Relaxed structures from a DFT study of Sb on Y's site in Y2O3 (Ia-3); on the Y site with 6 O at 2.28 Å

They can include metastable forms, forms that only their symmetry keeps from distorting, and reference structures, such as a clean host or a free molecule. Many lattices were held, and may come from another functional. Learned potentials proposed many of the starting structures, and made any amorphous part.

A supercell with the defect (96 O, 1 Sb and 63 Y atoms), relaxed in r2SCAN:
160
Lattice="0 -10.6089 -10.6089 -10.6089 10.6089 0 10.6089 0 -10.6089" pbc="T T T"
O 6.778 -6.679 -20.174
O 9.38 -8.954 -19.717
O 1.502 -1.229 -19.564
Y 7.613 -5.312 -18.561
Y -2.311 0.047 -18.557
Y 5.317 -2.651 -18.215
Y -0.002 2.673 -18.202
O 9.232 -6.327 -17.379
O 3.929 -4.263 -17.412
O 1.385 1.052 -17.408
O 6.346 -6.803 -17.289
O 1.044 -3.83 -17.288
O -1.06 -1.485 -17.322
O 6.805 -3.929 -16.949
O 3.839 -1.376 -16.937
O -1.492 1.374 -16.909
Y 7.958 -7.606 -15.901
Y 5.304 -5.305 -15.914
Y 2.657 -2.996 -15.921
Y -2.653 -2.303 -15.919
Y 0.008 -0.004 -15.921
Y 2.658 2.313 -15.908
O 3.806 -6.68 -14.872
O -1.493 -3.93 -14.876
O 9.126 -3.908 -14.852
O 1.494 -1.384 -14.874
O -3.818 1.384 -14.868
O 4.269 -3.804 -14.538
O -4.267 -1.493 -14.539
O 6.365 -1.483 -14.517
O 1.045 1.49 -14.538
O -1.041 3.821 -14.527
O 3.931 -9.564 -14.44
O 6.68 -6.339 -14.413
O 1.384 -4.259 -14.428
O -1.378 -1.048 -14.428
O 3.934 1.046 -14.412
Y 5.297 -7.952 -13.605
Y -0.001 -2.658 -13.608
Y -2.303 -5.31 -13.263
Y 3.003 -5.292 -13.26
Y -3 -0.001 -13.267
Y 2.306 -0.003 -13.265
Y -2.305 5.305 -13.258
Y 7.625 -0.016 -13.245
Y 0.047 -7.947 -12.92
Y -5.31 -2.653 -12.913
Y 5.305 -2.649 -12.914
Y -0.002 2.646 -12.92
O 1.374 -6.3 -12.101
O -3.93 -4.267 -12.102
O 6.701 -4.243 -12.092
O -6.713 -1.06 -12.095
O 3.922 -1.046 -12.108
O -1.383 1.039 -12.106
O 1.375 4.254 -12.106
O 4.281 -6.77 -11.986
O -1.048 -3.819 -11.986
O 1.039 -1.497 -11.992
O -4.266 1.495 -11.993
O 6.373 1.482 -11.996
O 4.265 3.805 -11.984
O -1.034 6.798 -11.985
O 1.656 -9.107 -11.84
O -1.485 -6.713 -11.669
O -3.819 -1.377 -11.657
O 1.488 1.372 -11.657
O -1.499 3.922 -11.655
O 3.821 -3.918 -11.65
O 6.797 -1.376 -11.643
Y 2.674 -7.593 -10.611
Y -0.005 -5.312 -10.601
Y -2.659 -2.999 -10.61
Y -7.947 -2.311 -10.562
Y 2.646 -2.311 -10.611
Sb -10.566 0.043 -10.567
Y -5.313 0.008 -10.614
Y -0.005 -0.004 -10.613
Y 5.293 0.002 -10.611
Y -2.656 2.307 -10.613
Y 7.934 2.331 -10.585
Y 2.646 2.991 -10.613
Y -5.293 5.319 -10.602
Y -0.002 5.293 -10.608
Y 5.297 5.308 -10.604
Y -2.636 7.626 -10.625
O -1.382 9.331 -9.674
O 1.49 -3.93 -9.564
O -1.497 -1.383 -9.57
O -6.799 1.385 -9.557
O 3.797 1.375 -9.573
O -3.804 3.934 -9.563
O 1.498 6.637 -9.588
O 1.052 -6.799 -9.225
O -4.259 -3.819 -9.225
O -6.3 -1.492 -9.235
O 4.254 -1.497 -9.234
O -1.048 1.488 -9.237
O 1.035 3.797 -9.234
O -4.244 6.822 -9.233
O -1.384 -4.266 -9.114
O 1.372 -1.047 -9.12
O -3.93 1.045 -9.119
O 6.637 1.021 -9.111
O -6.665 4.281 -9.105
O 3.919 4.254 -9.118
O -1.387 6.374 -9.127
Y -0.004 -2.656 -8.303
Y 5.292 2.648 -8.299
Y -5.299 2.659 -8.296
Y 0.024 7.934 -8.278
Y 2.312 -5.299 -7.951
Y -2.312 -0.002 -7.963
Y 2.992 -0.004 -7.963
Y -2.993 5.315 -7.957
Y 2.31 5.292 -7.961
Y -7.593 -0.002 -7.936
Y -0.005 2.646 -7.618
Y -5.306 7.963 -7.612
O -3.919 -1.041 -6.788
O 1.375 1.036 -6.813
O -1.375 4.266 -6.804
O -6.681 6.354 -6.791
O -3.927 9.575 -6.803
O 1.045 -3.803 -6.675
O -1.047 -1.499 -6.687
O -6.328 1.505 -6.664
O 4.254 1.492 -6.69
O -4.255 3.819 -6.681
O -1.497 1.375 -6.355
O 1.491 3.919 -6.355
O 3.805 -1.375 -6.343
O -9.104 3.945 -6.328
O -3.813 6.689 -6.349
Y -2.649 -2.305 -5.304
Y -5.29 0.007 -5.293
Y 0.001 -0.002 -5.316
Y 5.308 0.005 -5.313
Y 2.648 2.31 -5.318
Y -2.646 2.997 -5.307
Y -10.602 5.316 -5.29
Y -5.302 5.307 -5.302
Y 0.005 5.297 -5.302
Y -7.956 7.616 -5.295
O -6.79 3.928 -4.255
O 1.481 -1.387 -4.236
O -3.787 1.376 -4.244
O 1.021 1.498 -3.973
O -1.034 3.806 -3.927
O -6.349 6.796 -3.92
O -1.376 -1.034 -3.812
O -3.92 4.26 -3.813
O -9.233 6.365 -3.787
Y -0.016 -2.636 -2.984
Y -5.295 2.653 -2.993
Y 2.331 0.024 -2.676
Y -7.612 5.302 -2.646
O -1.278 0.936 -1.383
O -9.673 9.227 -1.278
O -6.802 6.682 -1.035
